Relaxed structures from a DFT study of a Ga dangling bond (backed by three N) near the interface of SiO2 on the polar faces of GaN

They can include metastable forms and reference structures, such as a clean host or a free molecule. Learned potentials proposed many of the starting structures, and made any amorphous part.

A periodic cell (Ga158H11N150O146Si66, net moment 1 μB), relaxed in HSE06:
531
Lattice="11.0371 11.4701 0 -11.9201 11.4701 0 0.483 -0.349 25.1699" pbc="T T T"
N -9.174 8.861 0.447
N 2.305 8.862 0.447
N -3.02 7.219 0.516
N -3.461 18.688 0.511
N -6.886 11.127 0.618
N 4.594 11.127 0.617
N -2.098 4.197 0.709
N 3.223 5.745 0.725
N 0.119 6.493 0.728
N -6.068 8.024 0.7
N 5.411 8.023 0.699
N -2.539 15.667 0.708
N 2.782 17.215 0.725
N -0.322 17.963 0.727
N -0.769 9.577 0.834
N -5.674 16.362 0.752
N 5.806 16.362 0.752
N -1.21 21.047 0.833
N -1.167 1.202 0.916
N 1.009 3.481 0.859
N -3.76 10.365 0.858
N 7.719 10.364 0.856
N -10.03 11.943 0.856
N 1.449 11.943 0.855
N -1.609 12.672 0.915
N -4.725 13.408 0.909
N 6.755 13.408 0.909
N 0.568 14.951 0.858
N -7.811 14.203 0.974
N 3.668 14.202 0.973
Ga -7.406 9.361 1.227
Ga 4.073 9.361 1.227
Ga -3.467 5.446 1.269
Ga 1.881 7.075 1.272
Ga -1.224 7.749 1.261
Ga -4.281 8.559 1.333
Ga 7.199 8.558 1.331
Ga -10.45 10.101 1.322
Ga 1.029 10.101 1.322
Ga -3.908 16.916 1.268
Ga 1.44 18.545 1.272
Ga -1.666 19.219 1.259
Ga -2.503 2.446 1.444
Ga 2.762 4.007 1.442
Ga -0.357 4.752 1.37
Ga 4.997 6.213 1.378
Ga -5.164 11.596 1.396
Ga 6.316 11.596 1.395
Ga -8.203 12.365 1.363
Ga 3.277 12.365 1.362
Ga -2.945 13.916 1.443
Ga 2.322 15.477 1.442
Ga -0.798 16.222 1.369
Ga 4.556 17.684 1.378
Ga 0.562 1.715 1.505
Ga -2.025 10.902 1.499
Ga 9.454 10.901 1.499
Ga 0.121 13.185 1.503
Ga -6.043 14.668 1.532
Ga 5.436 14.668 1.532
N -1.23 7.786 3.249
N -7.389 9.328 3.226
N 4.089 9.328 3.226
N -1.672 19.256 3.247
N -0.335 4.734 3.326
N -3.422 5.507 3.259
N -6.494 6.266 3.317
N 4.983 6.266 3.317
N 1.896 7.057 3.254
N -4.291 8.546 3.284
N 7.188 8.546 3.282
N -10.459 10.08 3.284
N 1.02 10.08 3.284
N -8.244 12.371 3.339
N 3.235 12.371 3.338
N -0.776 16.204 3.325
N -3.864 16.977 3.258
N 1.455 18.527 3.253
N 0.581 1.688 3.424
N -2.529 2.449 3.394
N 2.764 3.989 3.374
N -2.063 10.856 3.421
N 9.416 10.856 3.421
N -5.171 11.601 3.353
N 6.309 11.601 3.352
N 0.139 13.158 3.422
N -2.971 13.919 3.394
N -6.055 14.672 3.443
N 5.424 14.672 3.443
N 2.323 15.458 3.373
Ga 0.118 6.533 3.907
Ga -2.974 7.271 3.94
Ga -6.067 8.059 3.926
Ga 5.412 8.059 3.925
Ga -9.132 8.826 3.933
Ga 2.346 8.826 3.933
Ga -0.738 9.55 3.948
Ga -0.324 18.003 3.905
Ga -3.416 18.741 3.938
Ga -1.18 21.02 3.948
Ga -1.193 1.18 4.027
Ga 0.997 3.484 4
Ga -2.106 4.252 3.966
Ga -5.165 5.008 3.983
Ga 3.213 5.781 3.951
Ga -3.845 10.324 3.973
Ga 7.634 10.324 3.973
Ga -6.937 11.089 3.964
Ga 4.542 11.089 3.963
Ga -10.012 11.856 3.968
Ga 1.467 11.857 3.966
Ga -1.634 12.651 4.025
Ga -4.732 13.381 4.012
Ga 6.747 13.381 4.013
Ga -7.84 14.16 4.006
Ga 3.64 14.16 4.005
Ga 0.556 14.954 3.998
Ga -2.548 15.722 3.964
Ga -5.607 16.478 3.982
Ga 2.773 17.251 3.95
N 0.996 3.468 5.93
N -2.109 4.252 5.916
N -5.174 5.009 5.929
N 3.226 5.769 5.897
N 0.126 6.528 5.879
N -2.974 7.282 5.902
N -6.054 8.055 5.897
N 5.424 8.055 5.896
N -9.129 8.833 5.894
N 2.349 8.834 5.894
N -0.733 9.562 5.899
N -3.845 10.327 5.927
N 7.634 10.327 5.927
N -6.935 11.094 5.927
N 4.544 11.095 5.926
N -10.027 11.856 5.92
N 1.452 11.857 5.918
N -4.748 13.391 5.947
N 6.732 13.392 5.947
N 0.554 14.939 5.928
N -2.552 15.722 5.914
N -5.618 16.479 5.928
N 2.786 17.239 5.895
N -0.316 17.998 5.877
N -3.416 18.752 5.9
N -1.174 21.032 5.9
N -1.636 12.639 5.97
N 9.843 12.639 5.972
N -7.845 14.169 5.955
N 3.635 14.17 5.954
Ga -0.332 4.738 6.53
Ga 1.904 7.044 6.506
Ga -1.209 7.796 6.536
Ga -2.066 10.824 6.542
Ga 9.413 10.823 6.544
Ga -2.983 13.928 6.535
Ga 8.497 13.929 6.537
Ga -0.775 16.208 6.528
Ga 1.463 18.513 6.503
Ga -1.651 19.266 6.535
Ga 0.593 1.677 6.565
Ga 2.748 4 6.556
Ga -3.426 5.515 6.593
Ga 4.981 6.277 6.572
Ga -4.291 8.551 6.57
Ga 7.186 8.551 6.568
Ga -7.368 9.315 6.572
Ga 4.112 9.316 6.571
Ga 1.013 10.087 6.57
Ga -5.166 11.603 6.566
Ga 6.314 11.604 6.566
Ga -8.271 12.368 6.554
Ga 3.208 12.368 6.553
Ga 0.152 13.148 6.563
Ga -6.064 14.692 6.554
Ga 5.416 14.693 6.554
Ga 2.307 15.471 6.554
Ga -3.869 16.985 6.59
Ga 4.541 17.747 6.571
Ga 0.572 21.555 6.572
N 1.927 7.049 8.435
N 1.485 18.516 8.43
N 0.606 1.668 8.521
N 2.716 4.013 8.496
N -0.337 4.718 8.473
N 4.984 6.274 8.536
N -1.215 7.8 8.49
N -4.28 8.556 8.535
N 7.196 8.557 8.533
N -7.352 9.315 8.547
N 4.128 9.317 8.544
N 1.013 10.096 8.544
N -2.047 10.813 8.491
N 9.434 10.81 8.493
N -5.157 11.609 8.521
N 6.323 11.61 8.521
N -8.279 12.372 8.505
N 3.2 12.373 8.504
N 0.165 13.141 8.519
N -3.001 13.926 8.461
N 8.48 13.927 8.464
N -6.078 14.7 8.5
N 5.403 14.701 8.501
N 2.275 15.483 8.493
N -0.782 16.187 8.47
N 4.548 17.743 8.533
N -1.659 19.269 8.488
N 0.574 21.562 8.548
N -3.445 5.512 8.557
N -3.891 16.981 8.553
Ga 0.158 6.522 9
Ga -1.653 12.646 9.007
Ga 9.826 12.643 9.009
Ga -0.284 17.991 8.995
Ga -2.105 4.223 9.129
Ga 2.333 8.803 9.135
Ga -6.934 11.133 9.119
Ga 4.546 11.135 9.118
Ga -4.758 13.419 9.124
Ga 6.723 13.42 9.126
Ga -7.872 14.2 9.058
Ga 3.608 14.201 9.055
Ga -2.55 15.693 9.123
Ga 1.891 20.266 9.137
Ga 0.974 3.46 9.182
Ga 3.21 5.774 9.179
Ga -2.964 7.285 9.199
Ga -6.016 8.025 9.202
Ga 5.46 8.026 9.201
Ga -0.732 9.547 9.2
Ga -3.806 10.342 9.162
Ga 7.673 10.341 9.162
Ga -10.014 11.865 9.223
Ga 1.465 11.867 9.222
Ga 0.533 14.932 9.179
Ga -5.659 16.456 9.237
Ga 5.824 16.457 9.238
Ga 2.773 17.244 9.172
Ga -3.41 18.754 9.193
Ga -1.173 21.014 9.202
N 0.218 6.519 10.87
N -1.688 12.659 10.882
N 9.792 12.653 10.885
N -7.935 14.228 10.941
N 3.546 14.233 10.938
N -0.221 17.992 10.861
N -2.119 4.207 11.066
N 3.223 5.763 11.111
N 2.375 8.823 11.084
N -3.739 10.371 11.108
N 7.741 10.369 11.109
N -6.946 11.15 11.1
N 4.537 11.156 11.099
N -4.798 13.427 11.072
N 6.684 13.429 11.073
N -2.566 15.678 11.06
N 2.786 17.238 11.095
N 1.932 20.271 11.084
N 0.895 3.426 11.201
N -2.962 7.273 11.179
N -5.993 8.052 11.221
N 5.482 8.052 11.221
N -0.691 9.495 11.235
N 0.454 14.903 11.2
N -5.706 16.426 11.248
N -3.412 18.741 11.17
N -1.129 20.956 11.242
N -9.991 11.874 11.279
N 1.486 11.882 11.279
N 5.779 16.428 11.252
Ga -7.35 9.341 11.461
Ga 4.133 9.347 11.463
Ga -0.372 4.841 11.607
Ga -0.819 16.315 11.595
Ga 0.435 1.571 11.689
Ga -1.123 7.607 11.669
Ga -1.942 10.914 11.665
Ga 9.539 10.907 11.668
Ga -5.123 11.631 11.69
Ga 6.359 11.633 11.691
Ga -8.174 12.517 11.727
Ga 3.305 12.521 11.721
Ga -0.009 13.049 11.688
Ga -3.001 13.888 11.652
Ga 8.482 13.886 11.655
Ga -6.204 14.59 11.715
Ga 5.277 14.591 11.714
Ga -1.573 19.067 11.659
Ga 2.71 3.992 11.786
Ga -3.454 5.451 11.767
Ga 1.89 7.017 11.806
Ga 2.273 15.47 11.779
Ga -3.903 16.92 11.762
Ga 1.451 18.471 11.773
Ga -4.206 8.623 11.879
Ga 7.269 8.621 11.876
Ga 1.088 10.04 11.913
Ga 0.654 21.502 11.916
Ga 4.912 6.269 11.956
Ga 4.472 17.738 11.954
O -1.297 17.513 13.048
O -0.816 6.031 13.073
O -0.964 11.807 13.168
O 10.514 11.798 13.172
O -7.048 13.516 13.198
O 4.431 13.525 13.196
H 2.718 3.893 13.313
H 2.28 15.402 13.308
H 1.228 18.408 13.287
O -5.276 11.313 13.43
O 6.197 11.309 13.43
O -2.976 13.468 13.415
O 8.504 13.46 13.417
O -3.271 5.305 13.554
O -3.735 16.769 13.551
O 7.391 8.944 13.667
O -4.076 8.952 13.669
O -9.998 9.764 13.66
O 1.436 9.764 13.664
O 4.794 6.358 13.783
O 4.346 17.843 13.78
Si -1.857 5.57 14.249
Si -2.096 12.405 14.237
Si 9.379 12.394 14.239
Si -2.318 17.047 14.236
Si -4.405 10.368 14.388
Si 7.067 10.361 14.388
O -2.981 11.13 14.727
O 8.493 11.119 14.725
O 3.078 8.009 14.841
Si -6.971 13.882 14.803
Si 4.501 13.883 14.803
Si -9.096 9.482 14.947
Si 2.355 9.453 14.933
O -5.875 15.095 14.872
O 5.613 15.08 14.89
O 2.713 19.533 14.917
O -1.337 4.241 14.98
O -7.931 10.621 14.971
O 3.546 10.565 14.963
O -1.777 15.723 14.961
Si 3.899 6.639 15.095
Si 3.484 18.129 15.115
O 2.793 5.446 15.28
O -1.854 6.813 15.284
O -8.42 14.359 15.334
O 3.055 14.379 15.323
O 2.368 16.946 15.309
O -2.313 18.291 15.27
O -0.909 1.665 15.461
O -1.341 13.152 15.453
O 0.972 3.464 15.688
O -5.368 10.245 15.699
O 6.104 10.24 15.699
O 4.941 12.639 15.72
O -6.499 12.657 15.731
O 0.53 14.967 15.689
Si -0.596 3.183 15.941
Si 2.478 3.997 15.921
Si -1.037 14.673 15.932
Si 2.041 15.488 15.924
O -4.107 5.815 16.034
Si 4.725 11.049 15.969
Si -6.738 11.069 15.975
O -4.573 17.31 16.02
Si -5.159 15.782 16.155
Si 6.332 15.762 16.174
O 1.524 9.521 16.303
O 1.083 21.022 16.3
Si -2.962 6.92 16.443
Si -3.417 18.403 16.43
O -6.696 6.758 16.53
O 4.737 6.77 16.52
O -3.295 8.496 16.668
O 8.181 8.509 16.661
O 7.456 14.745 16.718
O -4.031 14.771 16.699
O -0.984 9.841 16.859
O -1.425 21.317 16.852
O -6.315 15.911 17.286
O 5.181 15.895 17.309
O -1.136 3.321 17.478
O 2.609 4.123 17.501
Si -2.462 9.627 17.492
Si 0.486 9.561 17.511
Si 9.018 9.634 17.488
O -7.229 10.791 17.489
O 4.237 10.781 17.485
O -1.588 14.81 17.465
O 2.18 15.582 17.507
Si 0.045 21.04 17.506
O -3.367 10.954 17.682
O 8.114 10.961 17.682
Si 5.248 5.93 17.837
O -2.368 6.443 17.868
Si 4.826 17.387 17.852
O -2.825 17.917 17.853
Si -3.118 14.666 18.04
Si -2.664 3.183 18.058
O 0.52 8.142 18.311
O 0.083 19.616 18.299
O -10.581 10.774 18.527
O 0.905 10.769 18.523
O -4.88 6.41 18.685
O 6.583 6.422 18.666
O -3.368 13.279 18.808
O 8.119 13.273 18.836
Si 2.741 4.852 18.915
O 4.051 5.811 18.908
Si 2.305 16.321 18.916
O 3.619 17.276 18.914
O -2.108 9.183 19.014
O 9.376 9.186 19.008
Si -7.037 11.266 19.023
Si 4.438 11.264 19.017
Si -3.909 11.772 18.988
Si 7.567 11.767 18.992
Si -3.806 17.429 19.049
O -3.123 4.344 19.1
Si -3.348 5.951 19.063
O 5.98 11.71 19.144
O -3.584 15.821 19.088
O 1.451 5.778 19.221
O -5.495 11.709 19.158
O 1.015 17.252 19.209
O -7.92 12.603 19.281
O 3.557 12.602 19.275
Si 0.985 7.279 19.603
Si 0.541 18.749 19.592
O 2.912 3.631 19.936
O 2.468 15.102 19.942
O -7.457 10.022 20.002
O 4.027 10.022 20.001
Si 0.758 11.31 20.05
Si -10.727 11.313 20.054
O 2.265 8.024 20.245
O 1.814 19.496 20.245
O 1.652 1.379 20.271
O -3.315 11.082 20.334
O 8.151 11.066 20.336
O 1.212 12.847 20.268
Si -8.789 13.547 20.278
Si 2.691 13.547 20.276
Si -2.044 10.094 20.357
Si 9.433 10.092 20.355
O -3.338 18.087 20.439
O -2.882 6.61 20.453
O -0.775 11.081 20.479
O 10.695 11.088 20.482
O -0.704 18.585 20.638
O -0.254 7.124 20.656
Si -8.614 9.354 20.936
Si 2.871 9.354 20.937
O -9.801 10.445 21.044
O 1.685 10.444 21.041
Si -1.718 7.356 21.295
Si -2.166 18.821 21.283
O -2.006 8.942 21.473
O -2.444 20.408 21.467
O 3.519 13.646 21.656
O -7.964 13.65 21.66
O -6.569 11.514 22.352
O 4.911 11.512 22.352
O -8.237 8.917 22.461
O 3.245 8.919 22.462
O -1.834 6.758 22.821
Si -7.092 12.952 22.807
Si 4.388 12.95 22.806
O -2.283 18.221 22.808
O -5.754 8.966 23.427
O 5.728 8.966 23.428
O 4.932 4.5 23.505
O 1.135 7.65 23.527
O 4.491 15.969 23.505
O 0.691 19.121 23.527
O -1.685 2.242 23.625
O -3.112 4.419 23.647
O -0.419 4.609 23.553
O 2.337 5.047 23.572
O -5.887 13.724 23.572
O -2.125 13.713 23.624
O 5.593 13.724 23.571
O -3.555 15.888 23.647
O -0.862 16.081 23.553
O 1.896 16.517 23.572
O 1.122 1.182 23.747
O -4.506 6.573 23.666
O 6.972 6.572 23.665
O 0.68 12.651 23.747
O 4.273 6.925 23.821
O -3.163 8.644 23.841
O 8.321 8.642 23.837
Si 2.305 8.7 23.786
Ga -5.876 10.706 23.794
O -1.571 10.657 23.846
Ga 5.605 10.706 23.794
O 9.909 10.657 23.845
O -4.132 11.228 23.827
O 7.349 11.227 23.826
O 3.832 18.394 23.82
Si 1.862 20.17 23.785
Ga 0.774 5.902 23.937
Si -2.953 7.059 23.947
O -9.809 10.203 23.88
O 1.671 10.203 23.879
Ga 0.333 17.372 23.937
Si -3.394 18.527 23.941
O -8.223 12.518 23.954
O 3.256 12.518 23.953
Ga -5.315 15.482 23.969
Ga 6.164 15.481 23.969
Ga -0.623 0.898 24.111
Si -1.683 3.779 24.055
Si 3.783 5.393 24.099
Si -5.742 7.566 24.101
Si 5.737 7.565 24.102
Ga -1.064 12.368 24.11
Si -2.125 15.249 24.055
Si 3.342 16.863 24.099
Si -3.035 10.174 24.261
Si 8.446 10.172 24.259
Si -9.601 11.752 24.268
Si 1.878 11.752 24.267
H 1.502 3.076 25.008
H -0.342 9.349 24.989
H 1.061 14.547 25.006
H -0.784 20.82 24.989
H -4.271 13.023 25.055
H 7.209 13.023 25.055
H -7.25 13.869 25.13
H 4.23 13.869 25.129
